Relaxed structures: SrRhO6I

One point defect at a time was put into SrRhO6I: Rh interstitial; Cu interstitial; F interstitial. The perfect cell has 27 atoms. Its lattice was held, and the atoms relaxed.

SrRhO6I (P312), relaxed in r2SCAN:
{"group": "P312", "cell": {"a": 5.209, "c": 5.381}, "sites": [["I", "1f", "2/3", "1/3", 0.5], ["O", "6l", 0.3775, 0.017, 0.6991], ["Rh", "1d", "1/3", "2/3", 0.5], ["Sr", "1a", 0, 0, 0]]}

SrRhO6I (P312), relaxed in PBEsol:
{"group": "P312", "cell": {"a": 5.213, "c": 5.343}, "sites": [["I", "1f", "2/3", "1/3", 0.5], ["O", "6l", 0.3731, 0.0089, 0.7012], ["Rh", "1d", "1/3", "2/3", 0.5], ["Sr", "1a", 0, 0, 0]]}

A neutral Rh interstitial in SrRhO6I (P312), 27-atom cell, spin-polarized, relaxed in r2SCAN:
{"group": "R3", "cell": {"a": 9.022, "c": 16.144}, "sites": [["I", "9b", 0.006, 0.6808, 0.4941], ["O", "9b", 0.0473, 0.1963, 0.0967], ["O", "9b", 0.0767, 0.5248, 0.096], ["O", "9b", 0.0905, 0.8939, 0.7872], ["O", "9b", 0.1743, 0.7911, 0.5764], ["O", "9b", 0.2046, 0.7658, 0.9017], ["O", "9b", 0.2096, 0.4244, 0.2262], ["Rh", "3a", 0, 0, 0.1657], ["Rh", "9b", 0.0063, 0.3484, 0.5036], ["Sr", "3a", 0, 0, 0.3474], ["Sr", "3a", 0, 0, 0.662], ["Sr", "3a", 0, 0, 0.9709]]}

A neutral Rh interstitial in SrRhO6I (P312), 27-atom cell, spin-polarized, relaxed in PBEsol:
{"group": "R3", "cell": {"a": 9.029, "c": 16.03}, "sites": [["I", "9b", 0.0049, 0.6798, 0.4855], ["O", "9b", 0.0485, 0.1963, 0.0897], ["O", "9b", 0.078, 0.5237, 0.0879], ["O", "9b", 0.0935, 0.8969, 0.7788], ["O", "9b", 0.1767, 0.7933, 0.5686], ["O", "9b", 0.2069, 0.7681, 0.8943], ["O", "9b", 0.2081, 0.4225, 0.2198], ["Rh", "3a", 0, 0, 0.1586], ["Rh", "9b", 0.0061, 0.3478, 0.4959], ["Sr", "3a", 0, 0, 0.3398], ["Sr", "3a", 0, 0, 0.6537], ["Sr", "3a", 0, 0, 0.9624]]}

A neutral Cu interstitial in SrRhO6I (P312), 27-atom cell, relaxed in r2SCAN:
{"group": "R32", "cell": {"a": 9.022, "c": 16.144}, "sites": [["Cu", "3a", 0, 0, 0], ["I", "9e", 0, 0.3345, 0.5], ["O", "18f", 0.0843, 0.2102, 0.0953], ["O", "18f", 0.0868, 0.2153, 0.7647], ["O", "18f", 0.0889, 0.2161, 0.434], ["Rh", "3b", 0, 0, 0.5], ["Rh", "6c", 0, 0, 0.1682], ["Sr", "9d", 0, 0.6515, 0]]}

A neutral Cu interstitial in SrRhO6I (P312), 27-atom cell, relaxed in PBEsol:
{"group": "R32", "cell": {"a": 9.029, "c": 16.03}, "sites": [["Cu", "3b", 0, 0, 0.5], ["I", "9d", 0, 0.3347, 0], ["O", "18f", 0.0838, 0.2055, 0.5938], ["O", "18f", 0.087, 0.2117, 0.264], ["O", "18f", 0.0899, 0.2125, 0.9336], ["Rh", "3a", 0, 0, 0], ["Rh", "6c", 0, 0, 0.3317], ["Sr", "9e", 0, 0.6521, 0.5]]}

A neutral F interstitial in SrRhO6I (P312), 27-atom cell, spin-polarized, relaxed in r2SCAN:
28
Lattice="5.2087 0 5.3815 -2.6044 4.5109 5.3815 -2.6044 -4.5109 5.3815" pbc="T T T"
O -0.892 -1.793 3.74
O -1.025 1.578 3.747
O 1.913 0.011 3.881
Sr -0.014 -0.096 5.401
O -1.941 0.011 6.921
O 3.264 -0.006 7.007
O -1.658 2.776 7.013
O -1.569 -3.012 7.105
O 0.864 -1.793 7.062
O 0.997 1.578 7.056
Rh -2.655 -1.568 8.006
I -2.621 1.459 7.978
Rh 2.59 -1.567 8.092
I 2.59 1.408 8.092
I -0.011 -3.052 8.206
Rh 0.023 2.943 8.178
O -3.582 -0.032 8.755
O -1.064 1.499 9.079
O -0.974 -1.735 9.171
O 1.917 -0.006 9.177
O 1.706 2.664 9.24
O 1.545 -2.821 9.29
Sr -5.06 -0.037 10.761
Sr -0.177 -0.037 10.805
F -2.618 0.128 10.783
O 0.871 -1.847 12.326
O 1.031 1.69 12.275
O -1.655 -0.032 12.811

A neutral F interstitial in SrRhO6I (P312), 27-atom cell, spin-polarized, relaxed in PBEsol:
28
Lattice="5.2128 0 5.3434 -2.6064 4.5144 5.3434 -2.6064 -4.5144 5.3434" pbc="T T T"
O -0.929 -1.764 3.725
O -1.004 1.583 3.734
O 1.904 -0.044 3.843
Sr -0.014 -0.109 5.363
O -1.932 -0.044 6.883
O 3.274 -0.042 6.95
O -1.627 -2.988 7.039
O 0.9 -1.764 7.001
O 0.976 1.583 6.992
O -1.626 2.782 6.96
Rh -2.663 -1.583 7.95
I -2.623 1.445 7.948
Rh 2.592 -1.577 8.035
I 2.592 1.396 8.035
I -0.011 -3.069 8.122
Rh 0.029 2.931 8.12
O -3.621 -0.086 8.68
O -1.007 1.526 9.031
O -1.009 -1.733 9.109
O 1.911 -0.042 9.12
O 1.581 -2.814 9.221
O 1.682 2.657 9.199
Sr -5.027 -0.036 10.682
Sr -0.214 -0.036 10.731
F -2.62 0.384 10.706
O 0.896 -1.857 12.214
O 0.997 1.701 12.192
O -1.62 -0.086 12.733
